Relaxed structures: Im-3m Nb(110) on I4/mmm Ca4P2O(001)

8 cells of Nb(110) on 3 of Ca4P2O(001), with [001] along [1-10]; the film is strained by +2.1% and −3.8% in the plane and +1.0% along its normal. The learned potential PET-MAD placed the film on the substrate, for up to three pairs of terminations. DFT then relaxed up to 6 Å on each side of the interface, with the rest of the substrate held and the rest of the film rigid, and the same atoms of each slab alone.

The interface (Ca36Nb40O9P18), relaxed in r2SCAN+rVV10:
103
Lattice="4.4829 4.4829 0 -8.9659 4.4829 0 0 0 44.8" pbc="T T F"
Ca 0.002 0.005 6.556
Ca -4.48 4.488 6.556
Ca 0.002 4.488 6.556
P -2.247 2.239 7.005
P 2.236 2.239 7.005
P -2.247 6.722 7.005
O -4.484 4.481 9.025
O -0.001 4.481 9.025
O 4.482 4.481 9.025
Ca -0.003 2.241 9.069
Ca -6.727 4.482 9.066
Ca -2.244 4.482 9.066
Ca 2.239 4.482 9.066
Ca -4.486 6.724 9.069
Ca -0.003 6.724 9.069
P -2.241 2.241 11.126
P 2.242 2.242 11.126
P -2.242 6.724 11.126
Ca 0 0 11.685
Ca -4.483 4.483 11.685
Ca 0 4.483 11.685
Ca -2.241 2.241 13.988
Ca 2.242 2.242 13.988
Ca -2.242 6.724 13.988
P 0 0 14.548
P -4.483 4.483 14.548
P 0 4.483 14.548
Ca -4.483 2.241 16.589
O -2.241 2.241 16.589
Ca 0 2.241 16.589
O 2.242 2.242 16.589
Ca -6.724 4.483 16.589
Ca -2.241 4.483 16.589
Ca 2.241 4.483 16.589
Ca -4.483 6.724 16.589
O -2.242 6.724 16.589
P 0 0 18.63
P -4.483 4.483 18.63
P 0 4.483 18.63
Ca -2.241 2.241 19.189
Ca 2.242 2.242 19.189
Ca -2.242 6.724 19.189
Ca 0 0 21.492
Ca -4.483 4.483 21.492
Ca 0 4.483 21.492
P -2.241 2.241 22.052
P 2.242 2.242 22.052
P -2.242 6.724 22.052
O -8.964 4.482 23.981
Ca -6.73 4.486 24.048
O -4.476 4.478 23.969
O -0.004 4.486 23.97
Ca -4.486 6.733 24.048
Ca 0.006 2.231 24.051
Ca -2.24 4.481 24.062
Ca 2.251 4.481 24.057
Ca -0.001 6.723 24.069
P -6.721 6.722 26.042
P -2.237 2.231 26.376
Ca 0.034 4.431 26.435
Ca -4.523 4.537 26.433
P -2.232 6.724 26.374
Ca -8.952 4.477 26.579
Nb -6.703 6.714 28.692
Nb -0.542 2.767 29.002
Nb -3.28 3.296 28.969
Nb -6.176 3.885 28.971
Nb 1.736 5.068 28.959
Nb -1.148 5.657 28.986
Nb -3.891 6.183 28.998
Nb -4.464 8.956 29.395
Nb -1.682 1.707 31.305
Nb -4.455 2.235 31.303
Nb 0.586 3.919 31.308
Nb -2.215 4.477 31.3
Nb -5.017 5.031 31.308
Nb -2.751 7.246 31.306
Nb -7.8 5.621 31.351
Nb -5.6 7.811 31.354
Nb -0.533 2.795 33.669
Nb -3.335 3.356 33.669
Nb -6.137 3.916 33.669
Nb -8.939 4.476 33.669
Nb 1.708 5.037 33.669
Nb -1.094 5.597 33.669
Nb -3.895 6.158 33.669
Nb -6.697 6.718 33.669
Nb -1.656 1.674 36.028
Nb -4.458 2.234 36.028
Nb 0.585 3.915 36.028
Nb -2.217 4.476 36.028
Nb -5.018 5.036 36.028
Nb -7.82 5.596 36.028
Nb -2.777 7.278 36.028
Nb -5.579 7.838 36.028
Nb -0.533 2.791 38.275
Nb -3.335 3.351 38.275
Nb -6.137 3.911 38.275
Nb -8.938 4.472 38.275
Nb 1.708 5.032 38.275
Nb -1.093 5.593 38.275
Nb -3.895 6.153 38.275
Nb -6.697 6.713 38.275

The strained slab of Im-3m Nb(110) alone (Nb40), relaxed in r2SCAN+rVV10:
40
Lattice="4.4829 4.4829 0 -8.9659 4.4829 0 0 0 22.4" pbc="T T F"
Nb -0.527 2.787 6.595
Nb -3.328 3.345 6.592
Nb -6.128 3.904 6.594
Nb 1.712 5.026 6.594
Nb -1.086 5.586 6.591
Nb -3.889 6.144 6.594
Nb -6.69 6.706 6.594
Nb -4.449 8.947 6.592
Nb -1.648 1.669 8.845
Nb -4.449 2.229 8.847
Nb 0.594 3.91 8.847
Nb -2.207 4.471 8.847
Nb -5.009 5.03 8.847
Nb -7.811 5.591 8.845
Nb -2.768 7.272 8.845
Nb -5.57 7.832 8.845
Nb -0.523 2.793 11.203
Nb -3.325 3.353 11.203
Nb -6.127 3.913 11.203
Nb -8.928 4.474 11.203
Nb 1.718 5.034 11.203
Nb -1.083 5.595 11.203
Nb -3.885 6.155 11.203
Nb -6.687 6.715 11.203
Nb -1.646 1.671 13.562
Nb -4.448 2.232 13.562
Nb 0.596 3.913 13.562
Nb -2.206 4.473 13.562
Nb -5.008 5.034 13.562
Nb -7.81 5.594 13.562
Nb -2.767 7.275 13.562
Nb -5.568 7.835 13.562
Nb -0.523 2.788 15.809
Nb -3.324 3.349 15.809
Nb -6.126 3.909 15.809
Nb -8.928 4.469 15.809
Nb 1.719 5.029 15.809
Nb -1.083 5.59 15.809
Nb -3.885 6.15 15.809
Nb -6.687 6.711 15.809
